Relaxed crystal structures

NbPd2 (Immm), relaxed in r2SCAN:
{"group": "Immm", "cell": {"a": 2.83, "b": 3.93, "c": 8.414}, "sites": [["Nb", "2a", 0, 0, 0], ["Pd", "4i", 0, 0, 0.3336]]}

NbRu2 (Immm), relaxed in r2SCAN:
{"group": "Immm", "cell": {"a": 2.799, "b": 3.793, "c": 8.508}, "sites": [["Nb", "2a", 0, 0, 0], ["Ru", "4i", 0, 0, 0.3231]]}

NbNi2 (Immm), relaxed in revTPSS:
{"group": "Immm", "cell": {"a": 2.735, "b": 3.529, "c": 7.863}, "sites": [["Nb", "2a", 0, 0, 0], ["Ni", "4i", 0, 0, 0.3278]]}

MoAl2 (Immm), relaxed in r2SCAN:
{"group": "Immm", "cell": {"a": 2.858, "b": 3.641, "c": 8.671}, "sites": [["Mo", "2a", 0, 0, 0], ["Al", "4i", 0, 0, 0.3348]]}

ReAl2 (Immm), relaxed in r2SCAN:
{"group": "Immm", "cell": {"a": 3.002, "b": 3.38, "c": 8.448}, "sites": [["Re", "2a", 0, 0, 0], ["Al", "4i", 0, 0, 0.339]]}
